Relaxed structures from a DFT study of the step I* + H* → HI(g) (at facing atoms of two dimer rows (Si-I and Ge-H)) on otherwise H-covered Si(001)-2×1

They can include metastable forms, forms that only their symmetry keeps from distorting, and reference structures, such as a clean host or a free molecule. Many lattices were held, and may come from another functional. Learned potentials proposed many of the starting structures, and made any amorphous part.

A slab (1 Ge, 47 H, 1 I and 111 Si atoms), relaxed in r2SCAN+rVV10 with the first 64 atoms held:
160
Lattice="15.3748 0 0 0 15.3748 0 0 0 21" pbc="T T F"
H 1.922 0.789 4.75
H 5.766 0.789 4.75
H 9.609 0.789 4.75
H 13.453 0.789 4.75
H 1.922 3.055 4.75
H 5.766 3.055 4.75
H 9.609 3.055 4.75
H 13.453 3.055 4.75
H 1.922 4.633 4.75
H 5.766 4.633 4.75
H 9.609 4.633 4.75
H 13.453 4.633 4.75
H 1.922 6.899 4.75
H 5.766 6.899 4.75
H 9.609 6.899 4.75
H 13.453 6.899 4.75
H 1.922 8.476 4.75
H 5.766 8.476 4.75
H 9.609 8.476 4.75
H 13.453 8.476 4.75
H 1.922 10.742 4.75
H 5.766 10.742 4.75
H 9.609 10.742 4.75
H 13.453 10.742 4.75
H 1.922 12.32 4.75
H 5.766 12.32 4.75
H 9.609 12.32 4.75
H 13.453 12.32 4.75
H 1.922 14.586 4.75
H 5.766 14.586 4.75
H 9.609 14.586 4.75
H 13.453 14.586 4.75
Si 1.922 1.922 5.718
Si 5.766 1.922 5.718
Si 9.609 1.922 5.718
Si 13.453 1.922 5.718
Si 1.922 5.766 5.718
Si 5.766 5.766 5.718
Si 9.609 5.766 5.718
Si 13.453 5.766 5.718
Si 1.922 9.609 5.718
Si 5.766 9.609 5.718
Si 9.609 9.609 5.718
Si 13.453 9.609 5.718
Si 1.922 13.453 5.718
Si 5.766 13.453 5.718
Si 9.609 13.453 5.718
Si 13.453 13.453 5.718
Si 0 1.922 7.077
Si 3.844 1.922 7.077
Si 7.687 1.922 7.077
Si 11.531 1.922 7.077
Si 0 5.766 7.077
Si 3.844 5.766 7.077
Si 7.687 5.766 7.077
Si 11.531 5.766 7.077
Si 0 9.609 7.077
Si 3.844 9.609 7.077
Si 7.687 9.609 7.077
Si 11.531 9.609 7.077
Si 0 13.453 7.077
Si 3.844 13.453 7.077
Si 7.687 13.453 7.077
Si 11.531 13.453 7.077
Si 3.876 0 8.433
Si 7.655 0 8.433
Si 11.564 0 8.433
Si 15.341 0 8.433
Si 3.874 3.843 8.433
Si 7.654 3.844 8.433
Si 11.564 3.843 8.432
Si 15.342 3.843 8.433
Si 3.875 7.687 8.433
Si 7.654 7.687 8.433
Si 11.567 7.687 8.432
Si 15.345 7.687 8.435
Si 3.874 11.531 8.433
Si 7.655 11.531 8.433
Si 11.564 11.531 8.432
Si 15.342 11.531 8.433
Si 1.921 0 9.705
Si 9.609 0 9.706
Si 1.92 3.844 9.708
Si 9.61 3.842 9.704
Si 1.925 7.687 9.712
Si 9.611 7.687 9.702
Si 1.92 11.53 9.708
Si 9.61 11.533 9.704
Si 5.766 0 9.873
Si 13.453 0 9.874
Si 5.764 3.841 9.871
Si 13.453 3.842 9.873
Si 5.764 7.687 9.873
Si 13.455 7.687 9.875
Si 5.764 11.534 9.87
Si 13.453 11.532 9.873
Si 1.921 1.921 11.02
Si 9.609 1.922 11.021
Si 1.925 5.764 11.026
Si 9.615 5.766 11.016
Si 1.925 9.61 11.026
Si 9.616 9.608 11.016
Si 1.921 13.453 11.02
Si 9.609 13.452 11.021
Si 5.766 1.921 11.275
Si 13.453 1.922 11.276
Si 5.76 5.762 11.269
Si 13.456 5.762 11.274
Si 5.76 9.612 11.269
Si 13.456 9.612 11.274
Si 5.766 13.453 11.275
Si 13.453 13.452 11.275
Si 0.11 1.921 12.514
Si 3.734 1.916 12.512
Si 7.797 1.923 12.514
Si 11.421 1.922 12.514
Si 3.737 5.744 12.516
Si 7.793 5.75 12.497
Si 0.109 5.762 12.516
Si 11.425 5.762 12.514
Si 0.109 9.611 12.516
Si 3.737 9.63 12.516
Si 7.793 9.624 12.497
Si 11.425 9.611 12.514
Si 0.11 13.452 12.513
Si 3.733 13.458 12.512
Si 7.797 13.451 12.514
Si 11.421 13.452 12.514
Si 0.718 -0.001 13.731
Si 3.125 0 13.731
Si 8.405 0 13.731
Si 10.812 0 13.732
Si 0.72 3.84 13.735
Si 3.128 3.831 13.736
Si 8.405 3.844 13.736
Si 10.812 3.844 13.735
Si 0.685 7.687 13.74
Si 8.408 7.687 13.678
Si 10.819 7.687 13.729
Si 0.72 11.533 13.735
Si 3.128 11.543 13.736
Si 8.405 11.53 13.736
Si 10.812 11.531 13.735
Ge 3.132 7.687 13.778
H 0.183 -0.001 15.125
H 3.661 0 15.124
H 7.87 -0.001 15.125
H 11.347 -0.001 15.125
H 0.184 3.838 15.128
H 3.665 3.832 15.128
H 11.348 3.845 15.128
H 7.862 3.852 15.125
H 0.136 7.686 15.127
H 11.31 7.687 15.137
H 0.184 11.534 15.128
H 3.664 11.542 15.128
H 7.862 11.522 15.125
H 11.349 11.529 15.127
H 3.679 7.688 15.213
I 7.45 7.686 15.966

A slab (1 Ge, 47 H, 1 I and 111 Si atoms), relaxed in rev-vdW-DF2 with the first 64 atoms held:
160
Lattice="15.3748 0 0 0 15.3748 0 0 0 21" pbc="T T F"
H 1.922 0.789 4.75
H 5.766 0.789 4.75
H 9.609 0.789 4.75
H 13.453 0.789 4.75
H 1.922 3.055 4.75
H 5.766 3.055 4.75
H 9.609 3.055 4.75
H 13.453 3.055 4.75
H 1.922 4.633 4.75
H 5.766 4.633 4.75
H 9.609 4.633 4.75
H 13.453 4.633 4.75
H 1.922 6.899 4.75
H 5.766 6.899 4.75
H 9.609 6.899 4.75
H 13.453 6.899 4.75
H 1.922 8.476 4.75
H 5.766 8.476 4.75
H 9.609 8.476 4.75
H 13.453 8.476 4.75
H 1.922 10.742 4.75
H 5.766 10.742 4.75
H 9.609 10.742 4.75
H 13.453 10.742 4.75
H 1.922 12.32 4.75
H 5.766 12.32 4.75
H 9.609 12.32 4.75
H 13.453 12.32 4.75
H 1.922 14.586 4.75
H 5.766 14.586 4.75
H 9.609 14.586 4.75
H 13.453 14.586 4.75
Si 1.922 1.922 5.718
Si 5.766 1.922 5.718
Si 9.609 1.922 5.718
Si 13.453 1.922 5.718
Si 1.922 5.766 5.718
Si 5.766 5.766 5.718
Si 9.609 5.766 5.718
Si 13.453 5.766 5.718
Si 1.922 9.609 5.718
Si 5.766 9.609 5.718
Si 9.609 9.609 5.718
Si 13.453 9.609 5.718
Si 1.922 13.453 5.718
Si 5.766 13.453 5.718
Si 9.609 13.453 5.718
Si 13.453 13.453 5.718
Si 0 1.922 7.077
Si 3.844 1.922 7.077
Si 7.687 1.922 7.077
Si 11.531 1.922 7.077
Si 0 5.766 7.077
Si 3.844 5.766 7.077
Si 7.687 5.766 7.077
Si 11.531 5.766 7.077
Si 0 9.609 7.077
Si 3.844 9.609 7.077
Si 7.687 9.609 7.077
Si 11.531 9.609 7.077
Si 0 13.453 7.077
Si 3.844 13.453 7.077
Si 7.687 13.453 7.077
Si 11.531 13.453 7.077
Si 3.877 0 8.444
Si 7.655 0 8.444
Si 11.564 0 8.444
Si 15.341 0 8.444
Si 3.873 3.843 8.443
Si 7.654 3.844 8.444
Si 11.565 3.843 8.443
Si 15.342 3.844 8.444
Si 3.875 7.687 8.444
Si 7.654 7.687 8.445
Si 11.567 7.687 8.444
Si 15.345 7.687 8.447
Si 3.874 11.531 8.443
Si 7.654 11.531 8.443
Si 11.565 11.532 8.443
Si 15.342 11.531 8.444
Si 1.921 0 9.727
Si 9.609 0 9.728
Si 1.92 3.845 9.73
Si 9.61 3.841 9.725
Si 1.925 7.687 9.734
Si 9.611 7.687 9.724
Si 1.92 11.529 9.73
Si 9.61 11.533 9.726
Si 5.766 0 9.892
Si 13.453 0 9.893
Si 5.763 3.84 9.889
Si 13.452 3.842 9.892
Si 5.763 7.687 9.893
Si 13.455 7.687 9.895
Si 5.763 11.535 9.889
Si 13.453 11.532 9.892
Si 9.616 5.766 11.048
Si 9.616 9.608 11.048
Si 1.921 1.921 11.051
Si 9.609 1.922 11.053
Si 1.924 5.765 11.06
Si 1.925 9.61 11.059
Si 1.921 13.453 11.051
Si 9.609 13.453 11.053
Si 5.766 1.921 11.302
Si 13.453 1.922 11.302
Si 5.758 5.761 11.296
Si 13.455 5.762 11.301
Si 5.758 9.613 11.296
Si 13.455 9.612 11.301
Si 5.766 13.454 11.302
Si 13.453 13.453 11.302
Si 7.789 5.748 12.535
Si 7.789 9.626 12.535
Si 0.107 1.922 12.552
Si 3.736 1.916 12.551
Si 7.794 1.923 12.553
Si 11.424 1.922 12.553
Si 3.74 5.743 12.557
Si 0.105 5.762 12.556
Si 11.427 5.763 12.554
Si 0.105 9.612 12.556
Si 3.74 9.631 12.557
Si 11.428 9.612 12.554
Si 0.107 13.453 12.552
Si 3.736 13.459 12.55
Si 7.794 13.451 12.553
Si 11.424 13.452 12.553
Si 8.404 7.687 13.724
Si 0.713 0 13.782
Si 3.129 0 13.782
Si 8.4 0 13.782
Si 10.817 0 13.783
Si 0.715 3.84 13.786
Si 3.132 3.829 13.788
Si 8.4 3.843 13.788
Si 10.816 3.843 13.786
Si 0.675 7.687 13.793
Ge 3.135 7.687 13.836
Si 10.823 7.687 13.781
Si 0.715 11.534 13.785
Si 3.132 11.546 13.788
Si 8.4 11.531 13.788
Si 10.816 11.531 13.786
H 0.167 -0.001 15.185
H 3.677 0 15.184
H 7.854 -0.001 15.185
H 11.363 0 15.185
H 0.167 3.838 15.188
H 3.68 3.83 15.189
H 11.363 3.846 15.188
H 7.845 3.852 15.186
H 0.11 7.687 15.188
H 11.323 7.687 15.2
H 0.167 11.536 15.187
H 3.681 11.546 15.189
H 7.846 11.521 15.186
H 11.363 11.53 15.188
H 3.698 7.688 15.281
I 7.412 7.687 16.02

A slab (1 Ge, 47 H, 1 I and 111 Si atoms), relaxed in PBEsol with the first 64 atoms held:
160
Lattice="15.3748 0 0 0 15.3748 0 0 0 21" pbc="T T F"
H 1.922 0.789 4.75
H 5.766 0.789 4.75
H 9.609 0.789 4.75
H 13.453 0.789 4.75
H 1.922 3.055 4.75
H 5.766 3.055 4.75
H 9.609 3.055 4.75
H 13.453 3.055 4.75
H 1.922 4.633 4.75
H 5.766 4.633 4.75
H 9.609 4.633 4.75
H 13.453 4.633 4.75
H 1.922 6.899 4.75
H 5.766 6.899 4.75
H 9.609 6.899 4.75
H 13.453 6.899 4.75
H 1.922 8.476 4.75
H 5.766 8.476 4.75
H 9.609 8.476 4.75
H 13.453 8.476 4.75
H 1.922 10.742 4.75
H 5.766 10.742 4.75
H 9.609 10.742 4.75
H 13.453 10.742 4.75
H 1.922 12.32 4.75
H 5.766 12.32 4.75
H 9.609 12.32 4.75
H 13.453 12.32 4.75
H 1.922 14.586 4.75
H 5.766 14.586 4.75
H 9.609 14.586 4.75
H 13.453 14.586 4.75
Si 1.922 1.922 5.718
Si 5.766 1.922 5.718
Si 9.609 1.922 5.718
Si 13.453 1.922 5.718
Si 1.922 5.766 5.718
Si 5.766 5.766 5.718
Si 9.609 5.766 5.718
Si 13.453 5.766 5.718
Si 1.922 9.609 5.718
Si 5.766 9.609 5.718
Si 9.609 9.609 5.718
Si 13.453 9.609 5.718
Si 1.922 13.453 5.718
Si 5.766 13.453 5.718
Si 9.609 13.453 5.718
Si 13.453 13.453 5.718
Si 0 1.922 7.077
Si 3.844 1.922 7.077
Si 7.687 1.922 7.077
Si 11.531 1.922 7.077
Si 0 5.766 7.077
Si 3.844 5.766 7.077
Si 7.687 5.766 7.077
Si 11.531 5.766 7.077
Si 0 9.609 7.077
Si 3.844 9.609 7.077
Si 7.687 9.609 7.077
Si 11.531 9.609 7.077
Si 0 13.453 7.077
Si 3.844 13.453 7.077
Si 7.687 13.453 7.077
Si 11.531 13.453 7.077
Si 3.878 0 8.432
Si 7.653 0 8.432
Si 11.566 0 8.433
Si 15.339 0 8.432
Si 3.876 3.843 8.432
Si 7.652 3.844 8.432
Si 11.566 3.843 8.432
Si 15.34 3.843 8.432
Si 3.877 7.687 8.432
Si 7.652 7.687 8.433
Si 11.568 7.687 8.432
Si 15.343 7.687 8.434
Si 3.876 11.531 8.432
Si 7.652 11.531 8.432
Si 11.566 11.531 8.432
Si 15.34 11.531 8.432
Si 1.921 0 9.702
Si 9.609 0 9.704
Si 1.92 3.844 9.705
Si 9.609 3.843 9.703
Si 1.924 7.687 9.709
Si 9.61 7.687 9.7
Si 1.92 11.53 9.705
Si 9.609 11.532 9.702
Si 5.766 0 9.873
Si 13.452 0 9.874
Si 5.764 3.841 9.871
Si 13.453 3.842 9.872
Si 5.764 7.687 9.874
Si 13.455 7.687 9.875
Si 5.764 11.534 9.87
Si 13.453 11.532 9.872
Si 1.921 1.921 11.018
Si 9.609 1.922 11.02
Si 1.924 5.764 11.024
Si 9.615 5.767 11.017
Si 1.924 9.61 11.024
Si 9.615 9.607 11.017
Si 1.921 13.454 11.018
Si 9.609 13.453 11.02
Si 5.766 1.921 11.272
Si 13.452 1.921 11.273
Si 5.759 5.762 11.268
Si 13.456 5.763 11.271
Si 5.759 9.613 11.268
Si 13.456 9.612 11.271
Si 5.766 13.454 11.272
Si 13.452 13.453 11.272
Si 0.109 1.921 12.509
Si 3.734 1.916 12.507
Si 7.796 1.923 12.511
Si 11.422 1.922 12.51
Si 3.737 5.745 12.512
Si 0.108 5.763 12.513
Si 7.791 5.75 12.497
Si 11.427 5.763 12.51
Si 0.108 9.611 12.512
Si 3.737 9.629 12.512
Si 7.791 9.624 12.497
Si 11.427 9.612 12.51
Si 0.109 13.453 12.509
Si 3.734 13.458 12.507
Si 7.796 13.451 12.511
Si 11.422 13.453 12.51
Si 0.721 0 13.724
Si 3.121 0 13.724
Si 8.408 0 13.725
Si 10.809 0 13.725
Si 0.723 3.84 13.726
Si 3.123 3.83 13.727
Si 8.41 3.843 13.729
Si 10.81 3.843 13.726
Si 0.692 7.687 13.732
Si 8.414 7.687 13.677
Si 10.818 7.687 13.721
Si 0.723 11.534 13.726
Si 3.123 11.544 13.727
Si 8.41 11.531 13.729
Si 10.809 11.531 13.726
Ge 3.132 7.687 13.772
H 0.187 -0.001 15.132
H 3.657 0 15.132
H 7.875 -0.001 15.133
H 11.342 0 15.133
H 0.188 3.838 15.134
H 3.659 3.832 15.135
H 11.345 3.845 15.134
H 7.869 3.855 15.134
H 0.143 7.687 15.135
H 11.307 7.688 15.145
H 0.187 11.535 15.134
H 3.658 11.544 15.135
H 7.869 11.518 15.134
H 11.345 11.531 15.134
H 3.685 7.688 15.214
I 7.499 7.688 15.982
